Relaxed crystal structures

Rb2CoFeO4 (C2), relaxed in r2SCAN+U:
{"group": "C2", "cell": {"a": 9.621, "b": 5.876, "c": 9.649, "beta": 104.82}, "sites": [["Co", "4c", 0.0637, 0, 0.1861], ["Fe", "4c", 0.4386, 0.0015, 0.3111], ["Rb", "4c", 0.6886, 0.0014, 0.0677], ["Rb", "4c", 0.1866, 0.0008, 0.557], ["O", "2a", 0, 0.1051, 0], ["O", "2b", 0, 0.6057, 0.5], ["O", "4c", 0.2498, 0.8956, 0.2616], ["O", "4c", 0.4512, 0.2452, 0.1911], ["O", "4c", 0.5572, 0.7572, 0.2958]]}

Cs2NiCoO4 (C2), relaxed in r2SCAN+U:
{"group": "C2", "cell": {"a": 9.926, "b": 5.996, "c": 9.916, "beta": 105.93}, "sites": [["Co", "4c", 0.064, 0, 0.1882], ["Ni", "4c", 0.4392, 0.0004, 0.3134], ["Cs", "4c", 0.6873, -0.001, 0.0614], ["Cs", "4c", 0.1883, 0.0013, 0.5633], ["O", "2a", 0, 0.0722, 0], ["O", "2b", 0, 0.5757, 0.5], ["O", "4c", 0.2517, 0.93, 0.2557], ["O", "4c", 0.4711, 0.2435, 0.2121], ["O", "4c", 0.5377, 0.7555, 0.2807]]}
